Relaxed structures from a DFT study of an O vacancy near the interface of amorphous Al2O3 on amorphous InGaZnO4

They can include metastable forms and reference structures, such as a clean host or a free molecule. Learned potentials proposed many of the starting structures, and made any amorphous part.

A periodic cell (Al52Ga20In20O157Zn20, charge +2), relaxed in r2SCAN:
269
Lattice="11 0 0 0 11 0 0 0 25.6374" pbc="T T T"
O 7.563 9.468 0.244
O 0.283 9.915 0.225
Ga 8.299 3.722 0.316
In 2.573 3.95 0.505
O 5.677 7.167 0.636
Zn 3.577 0.556 0.722
Zn 6.981 0.248 0.755
In 9.41 9.102 1.047
Ga 5.696 5.291 1.063
O 8.954 5.317 1.06
In 3.572 7.499 1.121
O 5.867 3.244 1.176
In 10.933 6.143 1.165
O 1.396 7.722 1.163
O 3.844 5.367 1.365
O 9.107 2.663 1.627
O 0.411 0.973 1.745
O 3.111 2.21 1.695
Zn 0.012 2.91 1.667
O 3.304 9.889 1.71
Zn 1.434 9.658 1.834
O 0.924 4.518 2.188
O 5.797 0.321 2.412
O 8.724 10.65 2.416
O 9.617 7.543 2.523
Ga 5.75 2.16 2.583
O 6.393 5.603 2.85
Zn 8.42 5.824 2.899
Ga 10.298 0.35 3.047
O 4.291 7.737 3.114
Ga 2.837 2.079 3.484
Zn 8.843 2.942 3.509
O 0.32 9.755 3.457
In 4.22 9.938 3.576
O 7.129 2.185 3.824
O 1.045 6.758 3.761
O 4.582 2.76 3.914
Zn 4.952 4.774 3.931
Ga 1.32 4.918 3.987
Ga 10.688 7.991 3.959
In 7.325 10.978 4.123
O 9.365 4.625 4.234
O 1.56 3.054 4.299
Zn 2.873 7.156 4.31
In 6.035 7.387 4.286
O 2.903 0.502 4.451
O 10.057 1.508 4.456
O 3.187 5.223 4.603
O 5.968 9.457 4.555
O 7.922 6.989 5.006
Zn 1.46 10.159 5.001
O 2.915 8.912 5.111
O 8.722 10.108 5.436
Ga 5.803 2.555 5.467
O 6.19 4.375 5.5
Zn 0.153 2.956 5.632
O 10.649 8.203 5.756
O 6.633 1.006 5.945
In 8.302 5.088 5.932
O 0.857 4.946 5.959
O 5.01 6.92 6.106
In 9.717 0.592 6.433
In 2.806 4.171 6.465
Zn 2.879 1.004 6.563
O 4.234 2.487 6.595
In 8.654 8.317 6.576
Zn 0.303 6.617 6.714
O 0.73 10.81 6.664
In 3.882 8.426 6.91
O 9.775 2.667 7.015
O 1.594 2.493 7.071
Zn 5.681 5.489 7.302
O 4.129 10.568 7.275
O 9.413 6.396 7.368
O 1.754 7.797 7.561
In 6.37 10.919 7.649
O 7.447 4.496 7.761
O 7.021 8.912 7.774
Ga 0.785 9.386 7.829
O 8.432 0.503 8.133
O 4.067 4.615 8.1
In 8.106 2.636 8.491
Ga 4.442 2.762 8.53
O 6.106 1.944 8.639
O 10.079 9.165 8.56
In 0.284 3.017 8.672
Zn 8.562 5.582 8.972
O 4.173 8.486 9.02
O 5.938 6.238 9.194
Ga 3.861 10.418 9.16
O 1.944 9.873 9.278
O 3.382 1.329 9.352
Zn 2.3 7.807 9.531
O 10.904 1.203 9.609
O 9.507 3.895 9.574
In 6.271 8.26 9.613
O 1.858 3.87 9.748
O 5.688 10.477 9.802
Ga 9.947 7.997 10.022
In 9.309 10.993 9.975
Zn 1.578 0.531 10.131
Ga 4.672 5.324 10.149
O 0.485 7.06 10.178
O 8.314 7.135 10.164
O 4.609 3.471 10.391
Zn 6.115 1.364 10.548
O 8.073 1.614 10.599
O 3.162 6.435 10.66
Ga 2.935 2.843 10.979
In 1.234 5.402 11.114
O 9.76 9.414 11.261
In 9.312 2.956 11.621
O 2.13 1.354 11.75
O 0.212 3.622 11.814
Zn 7.476 6.347 11.821
O 5.406 5.945 11.894
Ga 4.214 7.515 11.917
O 5.869 8.515 11.926
O 3.321 9.293 11.862
O 5.234 1.187 12.229
O 8.149 4.585 12.288
Zn 4.969 10.312 12.313
O 2.741 4.106 12.431
O 10.057 1.194 12.782
Ga 9.766 8.851 13.021
Ga 0.882 1.111 13.079
O 8.244 7.721 13.148
Al 1.169 3.872 13.251
Zn 4.172 5.081 13.342
O 0.517 8.159 13.334
Ga 2.223 9.036 13.33
O 0.687 5.494 13.445
O 3.33 7.182 13.484
Ga 5.836 2 13.714
Al 7.329 4.155 13.747
Ga 6.65 8.433 13.746
O 5.596 3.822 13.765
O 7.719 2.402 13.943
O 1.427 10.637 13.966
O 6.221 10.187 14.064
O 1.123 2.51 14.255
Al 0.612 6.808 14.521
O 9.48 9.886 14.494
In 9.159 0.999 14.721
O 7.405 5.487 14.91
O 3.034 9.123 15.075
O 5.739 7.559 15.207
Al 3.601 7.423 15.332
O 5.259 1.421 15.388
O 4.103 5.636 15.399
O 10.146 7.126 15.429
O 1.909 6.658 15.671
Al 1.899 10.341 15.724
Al 6.127 10.89 15.684
Al 5.802 5.658 15.838
O 3.001 3.36 15.87
Al 9.827 8.877 15.916
Al 8.588 6.416 15.952
O 10.411 1.971 16.126
Al 1.308 2.485 16.064
O 7.786 0.237 16.209
Al 2.429 5.01 16.188
O 2.113 0.946 16.334
O 8.2 8.188 16.301
O 0.392 9.574 16.42
Al 4.535 2.717 16.451
O 0.643 4.191 16.468
O 5.764 4.022 16.71
O 5.49 9.69 16.786
Al 9.881 3.48 16.899
Al 6.532 8.191 16.912
O 8.904 4.987 16.958
O 8.099 2.689 17.277
O 6.71 6.334 17.301
O 3.927 7.607 17.288
Al 7.303 4.203 17.579
O 2.678 10.083 17.655
Al 7.906 1.04 17.798
O 4.24 1.87 17.95
O 2.588 5.176 17.932
Al 4.163 9.253 17.863
Al 0.924 9.495 18.149
Al 2.571 0.975 18.188
O 1.444 2.461 18.165
Al 2.766 6.836 18.412
O 6.468 0.451 18.641
Al 1.148 4.259 18.576
O 1.366 7.851 18.577
O 10.219 3.38 18.664
O 6.772 8.439 18.686
O 10.203 9.001 18.697
O 9.361 0.722 18.759
O 0.866 0.124 18.933
Al 10.895 1.725 18.943
O 0.058 5.639 18.886
Al 7.21 6.719 19.119
O 7.5 4.658 19.285
O 8.935 6.729 19.347
Al 10.693 7.336 19.317
Al 9.436 4.953 19.376
Al 5.092 1.423 19.492
O 4.56 9.263 19.631
Al 9.492 10.228 19.728
Al 6.385 9.891 19.805
O 3.334 0.769 19.909
O 3.471 6.707 20.014
O 1.863 4.207 20.345
O 5.951 6.305 20.302
O 5.982 2.731 20.45
O 7.985 10.144 20.537
O 0.457 1.83 20.633
Al 0.999 0.096 20.83
Al 6.137 4.551 20.789
Al 4.873 7.688 20.785
O 5.571 0.273 20.895
O 2.056 9.654 20.867
O 0.118 7.363 21.039
Al 3.763 10.349 21.006
O 9.784 4.635 21.061
Al 2.951 5.415 21.086
O 10.43 10.34 21.17
O 6.243 8.693 21.448
Al 1.348 2.991 21.529
O 4.382 4.506 21.637
Al 6.59 1.593 21.83
Al 1.666 8.1 21.811
Al 0.094 5.719 21.917
O 3.657 8.278 22.025
O 1.881 6.251 22.213
Al 7.594 9.569 22.167
O 8.246 2.298 22.27
O 7.173 4.823 22.296
O 2.718 2.392 22.52
Al 8.827 4.128 22.455
O 1.05 0.333 22.632
O 0.54 3.989 22.696
O 3.894 10.894 22.803
Al 4.153 3.324 22.94
Al 10.607 10.18 22.95
O 7.001 0.066 23.032
O 9.056 9.036 23.04
O 5.614 2.345 23.146
O 9.816 5.889 23.184
O 0.752 8.762 23.303
Al 2.506 0.81 23.362
O 5.018 6.423 23.549
Al 6.568 5.743 23.701
Al 4.159 7.905 23.658
Al 9.285 7.422 23.809
Al 5.371 10.817 23.794
Al 8.694 1.67 23.887
O 10.004 0.512 24.218
O 9.325 3.495 24.206
O 7.576 7.133 24.209
O 5.386 9.104 24.26
Al 0.099 3.956 24.363
O 4.067 3.459 24.705
O 2.856 8.06 24.809
O 2.177 0.554 25.029
Al 5.729 2.635 25.035
Al 1.06 8.368 25.041
O 6.689 4.58 25.073
O 7.514 1.938 25.21
O 1.008 5.173 25.232
Al 6.57 8.204 25.216
O 5.223 0.798 25.281
O 10.264 7.657 25.275
O 0.604 2.597 25.37
Al 0.457 0.759 25.515

A periodic cell (Al52Ga20In20O157Zn20, charge +2), relaxed in r2SCAN:
269
Lattice="11 0 0 0 11 0 0 0 25.6374" pbc="T T T"
O 0.285 9.912 0.246
Ga 8.281 3.712 0.334
O 7.584 9.469 0.264
In 2.581 3.954 0.509
O 5.7 7.161 0.63
Zn 6.931 0.236 0.698
Zn 3.568 0.548 0.706
Ga 5.707 5.291 1.077
O 8.983 5.296 1.067
In 3.593 7.511 1.095
O 1.409 7.715 1.145
In 9.427 9.096 1.093
O 5.901 3.231 1.187
In 10.958 6.137 1.177
O 3.854 5.377 1.352
O 9.076 2.633 1.634
O 3.374 9.814 1.612
O 3.117 2.217 1.651
Zn 10.981 2.887 1.657
O 0.418 0.966 1.767
Zn 1.496 9.656 1.821
O 0.933 4.463 2.196
O 5.844 0.301 2.371
O 9.675 7.516 2.543
Ga 5.835 2.126 2.592
O 8.822 10.57 2.553
O 6.435 5.573 2.859
Zn 8.475 5.784 2.916
Ga 10.394 0.315 3.134
O 4.373 7.718 3.091
Ga 2.896 2.051 3.443
Zn 8.89 2.856 3.541
O 0.433 9.729 3.473
In 4.345 9.909 3.481
O 1.114 6.725 3.707
O 7.178 2.102 3.867
O 4.639 2.725 3.903
Zn 5.02 4.733 3.965
Ga 1.367 4.883 3.968
Ga 10.789 7.978 3.952
O 3.001 0.407 4.201
O 9.389 4.558 4.232
In 7.446 10.953 4.226
Zn 2.931 7.146 4.26
In 6.115 7.358 4.274
O 1.693 3.024 4.385
O 10.126 1.466 4.545
O 6.079 9.423 4.508
O 3.244 5.219 4.588
O 7.993 6.944 5.022
Zn 1.646 10.219 4.951
O 3.012 8.872 5.097
Ga 5.784 2.467 5.495
O 6.216 4.279 5.53
Zn 0.136 2.921 5.63
O 10.746 8.183 5.749
O 8.79 10.151 5.65
O 0.856 4.907 5.883
In 8.342 5.025 5.936
O 6.659 0.969 6.024
O 5.13 6.856 6.113
In 2.796 4.072 6.356
O 4.179 2.414 6.598
In 8.741 8.274 6.614
In 9.836 0.553 6.72
Zn 0.369 6.566 6.677
O 0.947 10.818 6.667
In 3.981 8.363 6.872
Zn 2.767 0.954 6.983
O 9.72 2.673 7.049
O 1.524 2.564 7.173
Zn 5.744 5.441 7.303
O 9.496 6.32 7.334
O 4.225 10.463 7.277
O 1.864 7.67 7.542
Ga 0.912 9.272 7.695
In 6.465 10.851 7.718
O 7.45 4.525 7.785
O 7.051 8.821 7.811
O 4.048 4.58 8.068
O 10.189 9.095 8.331
O 8.453 0.49 8.378
Ga 4.407 2.689 8.524
In 8.069 2.653 8.557
O 6.073 1.934 8.682
In 0.205 3.115 8.732
Zn 8.644 5.575 8.95
O 4.212 8.358 9.005
O 3.319 1.205 9.096
Ga 3.903 10.279 9.145
O 1.987 9.787 9.242
O 10.943 1.134 9.35
O 5.919 6.127 9.392
O 9.468 3.925 9.632
Zn 2.344 7.76 9.555
In 6.278 8.176 9.646
O 1.745 3.994 9.865
Ga 4.404 5.259 9.863
Ga 10.044 8.142 9.88
O 5.673 10.421 9.852
Zn 1.61 0.531 9.959
O 8.433 7.223 10.022
O 0.514 7.123 10.212
In 9.378 0.298 10.369
O 4.44 3.451 10.398
Zn 6.05 1.333 10.566
O 7.959 1.799 10.675
O 3.194 6.381 10.756
Ga 2.788 2.968 11.083
O 9.783 9.443 11.204
In 1.084 5.47 11.252
O 2.099 1.364 11.617
Zn 8.122 6.591 11.774
In 9.027 3.032 11.946
O 10.97 3.629 11.907
O 5.904 8.402 11.926
O 3.389 9.247 11.857
Ga 4.244 7.408 12.042
O 7.916 4.781 12.174
O 5.261 1.152 12.268
Zn 5.017 10.27 12.299
O 10.073 0.978 12.508
O 5.344 5.923 12.518
O 2.501 4.121 12.553
Ga 0.872 1.064 12.95
Ga 9.848 8.996 13
O 8.334 7.848 13.191
Al 6.592 4.933 13.277
O 0.514 8.201 13.317
Ga 2.262 9.03 13.314
Al 0.901 3.883 13.355
O 0.485 5.551 13.445
O 3.149 7.23 13.518
Zn 3.904 4.932 13.559
Ga 6.029 1.991 13.69
O 7.88 2.246 13.689
O 5.473 3.71 13.796
Ga 6.622 8.369 13.765
O 1.448 10.644 13.905
O 6.233 10.136 14.06
O 0.951 2.413 14.204
Al 0.562 6.875 14.529
O 9.52 9.943 14.509
In 9.16 0.983 14.721
O 7.2 5.675 14.79
O 3.017 9.163 15.102
O 5.608 7.62 15.244
O 5.333 1.437 15.362
O 4.012 5.659 15.437
O 10.094 7.176 15.429
Al 3.531 7.458 15.359
O 1.833 6.678 15.694
Al 1.86 10.364 15.687
Al 6.119 10.877 15.667
O 2.951 3.371 15.793
Al 8.501 6.449 15.818
Al 5.71 5.727 15.896
Al 9.774 8.907 15.939
Al 1.255 2.474 16.015
O 7.779 0.209 16.213
O 10.373 1.945 16.156
Al 2.317 5.006 16.185
O 8.115 8.222 16.22
O 2.088 0.963 16.303
O 0.57 4.194 16.253
Al 4.523 2.729 16.369
O 0.365 9.595 16.402
O 5.712 4.067 16.696
Al 9.834 3.514 16.823
O 8.811 4.992 16.781
O 5.448 9.727 16.804
Al 6.482 8.23 16.915
O 8.062 2.697 17.241
O 6.656 6.378 17.306
O 3.867 7.621 17.302
Al 7.273 4.214 17.525
O 2.639 10.117 17.66
Al 7.874 1.055 17.777
O 4.214 1.905 17.895
O 2.495 5.172 17.924
Al 4.113 9.274 17.859
O 1.405 2.508 18.113
Al 0.897 9.524 18.129
Al 2.55 1.011 18.151
Al 2.708 6.837 18.409
O 6.441 0.48 18.63
O 10.19 3.426 18.599
O 1.326 7.877 18.574
Al 1.12 4.26 18.671
O 6.76 8.468 18.681
O 10.159 9.025 18.662
O 9.321 0.752 18.755
O 0.827 0.157 18.905
Al 10.851 1.75 18.892
O 0.028 5.653 18.879
Al 7.186 6.737 19.099
O 7.497 4.68 19.232
O 8.913 6.748 19.337
Al 10.662 7.36 19.308
Al 9.402 4.971 19.383
Al 5.072 1.462 19.452
O 4.53 9.282 19.622
Al 9.459 10.251 19.711
Al 6.356 9.918 19.793
O 3.311 0.817 19.87
O 3.439 6.7 19.998
O 5.929 6.316 20.285
O 5.97 2.757 20.429
O 1.844 4.213 20.376
O 7.957 10.166 20.528
O 0.429 1.869 20.587
Al 0.967 0.127 20.799
Al 6.112 4.569 20.788
Al 4.844 7.704 20.766
O 5.534 0.303 20.871
O 2.043 9.692 20.857
O 0.105 7.381 21.028
Al 3.744 10.402 20.971
O 9.771 4.638 21.054
Al 2.934 5.433 21.107
O 10.41 10.352 21.147
O 6.212 8.711 21.433
Al 1.317 2.982 21.551
O 4.364 4.517 21.637
Al 6.575 1.607 21.815
Al 1.655 8.125 21.807
Al 0.073 5.735 21.921
O 3.626 8.258 22.014
O 1.85 6.262 22.22
Al 7.573 9.573 22.153
O 8.236 2.305 22.262
O 7.161 4.835 22.287
O 2.705 2.404 22.525
Al 8.815 4.138 22.458
O 1.017 0.385 22.598
O 0.508 3.99 22.704
O 3.868 10.895 22.781
Al 4.144 3.334 22.941
Al 10.586 10.199 22.933
O 6.971 0.068 23.006
O 9.039 9.044 23.021
O 5.606 2.362 23.13
O 9.791 5.905 23.172
O 0.742 8.797 23.296
Al 2.482 0.812 23.352
O 5.012 6.421 23.54
Al 4.154 7.903 23.644
Al 6.563 5.749 23.705
Al 9.276 7.438 23.812
Al 5.347 10.815 23.767
Al 8.693 1.681 23.882
O 9.989 0.505 24.212
O 9.307 3.5 24.206
O 7.57 7.144 24.204
O 5.383 9.105 24.255
Al 0.083 3.941 24.376
O 4.071 3.469 24.703
O 2.843 8.05 24.779
O 2.157 0.54 25.015
Al 5.725 2.64 25.03
Al 1.053 8.375 25.035
O 6.688 4.581 25.075
O 5.202 0.803 25.247
O 7.503 1.929 25.194
O 1.005 5.152 25.24
Al 6.579 8.217 25.22
O 10.263 7.663 25.273
O 0.571 2.574 25.37
Al 0.444 0.745 25.53

A periodic cell (Al52Ga20In20O157Zn20), relaxed in r2SCAN:
269
Lattice="11 0 0 0 11 0 0 0 25.6374" pbc="T T T"
O 7.568 9.466 0.208
O 0.294 9.911 0.186
Ga 8.297 3.725 0.303
In 2.562 3.953 0.486
O 5.689 7.164 0.634
Zn 3.584 0.554 0.722
Zn 7.013 0.25 0.765
O 8.948 5.323 1.04
In 9.414 9.101 1.032
Ga 5.691 5.284 1.061
In 10.929 6.142 1.149
In 3.575 7.505 1.114
O 1.394 7.718 1.133
O 5.847 3.235 1.153
O 3.838 5.375 1.319
O 9.105 2.667 1.604
O 0.397 0.967 1.716
O 3.109 2.212 1.674
Zn 0.013 2.907 1.659
O 3.305 9.87 1.679
Zn 1.431 9.651 1.817
O 0.936 4.522 2.141
O 5.79 0.321 2.381
O 8.714 10.662 2.369
O 9.622 7.542 2.502
Ga 5.74 2.158 2.569
O 6.397 5.578 2.834
Zn 8.422 5.827 2.9
Ga 10.292 0.344 3.034
O 4.292 7.726 3.106
O 0.317 9.751 3.431
Ga 2.838 2.084 3.467
Zn 8.839 2.94 3.498
In 4.211 9.928 3.561
O 1.06 6.761 3.721
O 7.125 2.182 3.798
O 4.582 2.761 3.903
Ga 10.691 7.98 3.948
Zn 4.979 4.774 3.959
Ga 1.32 4.92 3.957
In 7.325 10.973 4.113
O 1.518 3.046 4.223
O 9.386 4.621 4.209
Zn 2.884 7.153 4.329
In 6.046 7.386 4.293
O 2.896 0.499 4.418
O 10.037 1.502 4.433
O 5.966 9.455 4.527
O 3.19 5.211 4.571
O 7.944 6.979 4.987
Zn 1.446 10.144 5.001
O 2.927 8.921 5.108
O 8.735 10.091 5.4
Ga 5.817 2.55 5.463
O 6.217 4.366 5.511
Zn 0.139 2.957 5.582
O 10.681 8.206 5.741
O 6.638 0.994 5.925
O 0.864 4.949 5.921
In 8.335 5.079 5.936
O 5.003 6.906 6.1
In 9.691 0.583 6.433
Zn 2.894 1.002 6.51
In 2.812 4.194 6.453
O 4.237 2.501 6.573
In 8.672 8.32 6.584
Zn 0.339 6.622 6.72
O 0.717 10.821 6.654
In 3.913 8.448 6.918
O 1.604 2.483 7.002
O 9.759 2.682 6.983
Zn 5.7 5.507 7.328
O 9.447 6.394 7.347
O 4.14 10.609 7.29
O 1.792 7.806 7.555
O 6.993 8.935 7.745
In 6.379 10.954 7.669
O 7.473 4.529 7.794
Ga 0.779 9.378 7.805
O 4.057 4.621 8.107
O 8.437 0.534 8.163
In 8.12 2.671 8.525
Ga 4.444 2.776 8.505
O 10.075 9.148 8.528
O 6.102 1.955 8.613
In 0.281 2.939 8.585
Zn 8.627 5.616 8.974
O 4.202 8.532 9.03
O 5.958 6.265 9.212
O 1.944 9.919 9.245
Ga 3.85 10.468 9.171
O 3.367 1.387 9.396
Zn 2.346 7.877 9.547
O 9.617 3.948 9.578
In 6.319 8.298 9.623
O 10.816 1.273 9.752
O 1.812 3.71 9.781
O 5.628 10.546 9.92
Ga 9.989 8.038 10.032
In 9.205 0.019 10.083
Zn 1.484 0.5 10.157
Ga 4.735 5.329 10.185
O 0.553 7.117 10.16
O 8.363 7.148 10.191
O 4.665 3.473 10.391
Zn 6.103 1.499 10.577
O 8.052 1.768 10.622
O 3.202 6.43 10.639
In 1.305 5.367 10.886
Ga 3.009 2.753 10.966
O 9.913 9.41 11.329
In 9.426 3.08 11.588
O 2.058 1.359 11.754
Zn 7.514 6.351 11.834
O 3.282 9.265 11.824
O 5.406 5.954 11.938
Ga 4.217 7.518 11.932
O 5.859 8.527 11.966
Zn 4.98 10.335 12.113
O 5.136 1.234 12.232
O 0.052 4.277 12.171
O 8.092 4.564 12.292
O 2.748 4.107 12.357
O 10.053 1.309 12.764
Ga 0.862 1.074 13.104
Ga 9.83 8.75 13.055
O 8.248 7.705 13.182
Al 1.288 3.939 13.35
Zn 4.155 5.079 13.335
Ga 2.24 8.974 13.334
O 0.56 7.957 13.424
O 3.317 7.233 13.519
Ga 5.784 1.982 13.732
Ga 6.663 8.482 13.743
O 5.556 3.814 13.803
Al 7.295 4.128 13.756
O 1.341 10.549 13.947
O 7.654 2.377 13.992
O 6.284 10.242 14.055
O 1.131 2.485 14.231
O 1.363 5.248 14.432
O 9.511 9.855 14.488
In 9.118 0.977 14.683
Al 0.731 6.824 14.81
O 7.387 5.46 14.931
O 3.113 9.213 15.059
O 5.728 7.584 15.206
O 5.229 1.421 15.42
O 4.08 5.67 15.365
Al 3.681 7.508 15.369
O 10.152 7.086 15.537
Al 1.884 10.329 15.705
Al 6.134 10.905 15.677
Al 5.775 5.641 15.831
O 2.957 3.355 15.875
Al 9.8 8.872 15.947
Al 2.371 5.057 16.027
Al 8.549 6.396 16.007
O 2.007 6.954 16.011
O 10.366 1.946 16.094
Al 1.268 2.478 16.057
O 7.796 0.21 16.22
O 2.068 0.931 16.331
O 8.169 8.184 16.299
O 0.389 9.552 16.422
Al 4.483 2.724 16.461
O 0.556 4.117 16.616
O 5.715 4.027 16.732
O 5.499 9.725 16.791
Al 9.832 3.423 16.93
Al 6.485 8.188 16.912
O 8.871 4.95 16.995
O 8.043 2.66 17.284
O 6.716 6.327 17.287
O 4.075 7.636 17.318
Al 7.264 4.18 17.587
O 2.67 10.074 17.665
Al 7.895 1.011 17.803
O 2.583 5.156 17.828
Al 4.18 9.291 17.875
O 4.212 1.855 17.956
Al 0.916 9.476 18.148
Al 2.543 0.96 18.19
O 1.417 2.415 18.202
Al 2.748 6.835 18.253
Al 1.157 4.248 18.482
O 1.363 7.848 18.612
O 6.456 0.44 18.655
O 10.132 3.32 18.703
O 6.762 8.434 18.688
O 10.181 8.975 18.677
O 9.349 0.692 18.764
O 0.053 5.606 18.889
O 0.844 0.091 18.953
Al 10.876 1.709 18.976
Al 7.2 6.71 19.107
O 7.462 4.647 19.289
O 8.926 6.704 19.318
Al 10.689 7.308 19.302
Al 9.424 4.922 19.354
Al 5.075 1.416 19.491
O 4.557 9.283 19.637
Al 9.491 10.198 19.726
Al 6.382 9.884 19.812
O 3.316 0.76 19.917
O 3.466 6.699 19.904
O 1.877 4.177 20.282
O 5.945 6.306 20.297
O 5.965 2.723 20.442
O 7.984 10.127 20.541
O 0.444 1.804 20.662
Al 4.844 7.68 20.728
Al 0.995 0.075 20.839
Al 6.125 4.548 20.771
O 5.56 0.274 20.899
O 2.061 9.641 20.875
Al 2.945 5.415 20.984
O 0.076 7.362 21.032
Al 3.759 10.349 21.007
O 9.758 4.633 21.05
O 10.428 10.314 21.171
O 6.223 8.688 21.435
Al 1.361 2.994 21.491
O 4.366 4.512 21.599
Al 6.574 1.588 21.825
Al 1.653 8.076 21.782
Al 0.077 5.707 21.888
O 3.649 8.222 22
O 1.872 6.23 22.131
Al 7.578 9.553 22.167
O 8.233 2.283 22.253
O 7.16 4.812 22.283
Al 8.809 4.11 22.438
O 2.72 2.383 22.494
O 1.053 0.3 22.642
O 0.546 3.985 22.661
O 3.888 10.872 22.801
Al 4.143 3.34 22.917
O 6.987 0.055 23.025
O 9.045 9.024 23.034
Al 10.602 10.158 22.95
O 5.605 2.36 23.128
O 9.82 5.877 23.177
O 0.743 8.729 23.282
Al 2.508 0.81 23.355
O 5.007 6.385 23.567
Al 4.158 7.872 23.636
Al 6.564 5.726 23.695
Al 9.284 7.409 23.798
Al 5.365 10.792 23.794
Al 8.69 1.665 23.875
O 9.993 0.503 24.2
O 9.32 3.486 24.175
O 7.572 7.121 24.188
O 5.385 9.075 24.236
Al 0.095 3.959 24.33
O 4.054 3.457 24.681
O 2.857 8.049 24.783
O 2.185 0.572 25.023
Al 5.717 2.626 25.02
Al 1.063 8.355 25.022
O 6.694 4.567 25.061
O 7.509 1.932 25.192
O 1 5.179 25.193
Al 6.574 8.193 25.206
O 5.216 0.792 25.259
O 0.591 2.598 25.34
O 10.259 7.655 25.259
Al 0.458 0.759 25.497
